Relaxed crystal structures

HgAuTeI (Pmma), relaxed in HSE06+D3:
{"group": "Pmma", "cell": {"a": 9.487, "b": 4.775, "c": 11.043}, "sites": [["Au", "4i", 0.0934, 0, 0.3221], ["Hg", "2b", 0, 0.5, 0], ["Hg", "2f", 0.25, 0.5, 0.7322], ["Te", "4j", -0.0305, 0.5, 0.758], ["I", "2e", 0.25, 0, -0.0316], ["I", "2e", 0.25, 0, 0.5367]]}

AgHgTeI (Pmma), relaxed in HSE06+D3:
{"group": "Pmma", "cell": {"a": 9.15, "b": 4.947, "c": 11.121}, "sites": [["Ag", "4i", 0.0806, 0, 0.3318], ["Hg", "2b", 0, 0.5, 0], ["Hg", "2f", 0.25, 0.5, 0.7414], ["Te", "4j", -0.0402, 0.5, 0.7608], ["I", "2e", 0.25, 0, -0.0318], ["I", "2e", 0.25, 0, 0.5424]]}

HgZnAsI (Pmma), relaxed in HSE06+D3:
{"group": "Pmma", "cell": {"a": 10.833, "b": 4.294, "c": 9.998}, "sites": [["Zn", "4i", 0.0766, 0, 0.2809], ["Hg", "2b", 0, 0.5, 0], ["Hg", "2f", 0.25, 0.5, 0.7351], ["As", "4j", 0.0205, 0.5, 0.7498], ["I", "2e", 0.25, 0, 0.0687], ["I", "2e", 0.25, 0, 0.4724]]}

HgZnSbI (Pmma), relaxed in HSE06+D3:
{"group": "Pmma", "cell": {"a": 11.317, "b": 4.59, "c": 10.101}, "sites": [["Zn", "4i", 0.0882, 0, 0.284], ["Hg", "2b", 0, 0.5, 0], ["Hg", "2f", 0.25, 0.5, 0.7224], ["Sb", "4j", 0.015, 0.5, 0.7355], ["I", "2e", 0.25, 0, 0.0742], ["I", "2e", 0.25, 0, 0.4786]]}

CuHgTeBr (Pmma), relaxed in HSE06+D3:
{"group": "Pmma", "cell": {"a": 9.187, "b": 4.489, "c": 10.573}, "sites": [["Cu", "4i", 0.1002, 0, 0.3385], ["Hg", "2b", 0, 0.5, 0], ["Hg", "2f", 0.25, 0.5, 0.7337], ["Te", "4j", -0.0388, 0.5, 0.7493], ["Br", "2e", 0.25, 0, -0.0348], ["Br", "2e", 0.25, 0, 0.524]]}

CuHgTeBr (Pmma), relaxed in r2SCAN:
{"group": "Pmma", "cell": {"a": 9.474, "b": 4.495, "c": 10.865}, "sites": [["Cu", "4i", 0.1076, 0, 0.3282], ["Hg", "2b", 0, 0.5, 0], ["Hg", "2f", 0.25, 0.5, 0.7388], ["Te", "4j", -0.0343, 0.5, 0.7517], ["Br", "2e", 0.25, 0, -0.0367], ["Br", "2e", 0.25, 0, 0.5108]]}

HgZnBiI (Pmma), relaxed in HSE06+D3:
{"group": "Pmma", "cell": {"a": 11.722, "b": 4.68, "c": 9.289}, "sites": [["Zn", "4i", 0.0891, 0, 0.2494], ["Hg", "2b", 0, 0.5, 0], ["Hg", "2f", 0.25, 0.5, 0.7403], ["Bi", "4j", 0.0158, 0.5, 0.6968], ["I", "2e", 0.25, 0, 0.0344], ["I", "2e", 0.25, 0, 0.4611]]}

HgSiI2 (Pmma), relaxed in HSE06+D3:
{"group": "Pmma", "cell": {"a": 14.561, "b": 4.04, "c": 10.689}, "sites": [["Hg", "2b", 0, 0.5, 0], ["Hg", "2e", 0.25, 0, 0.079], ["Si", "2e", 0.25, 0, 0.6101], ["Si", "2f", 0.25, 0.5, 0.4939], ["I", "4i", 0.1125, 0, 0.7403], ["I", "4j", 0.1096, 0.5, 0.371]]}

HgGaGeI (Pmma), relaxed in HSE06+D3:
{"group": "Pmma", "cell": {"a": 11.052, "b": 4.269, "c": 10.347}, "sites": [["Ga", "4i", 0.0723, 0, 0.2794], ["Hg", "2b", 0, 0.5, 0], ["Hg", "2f", 0.25, 0.5, 0.725], ["Ge", "4j", 0.0238, 0.5, 0.7545], ["I", "2e", 0.25, 0, 0.0824], ["I", "2e", 0.25, 0, 0.4653]]}
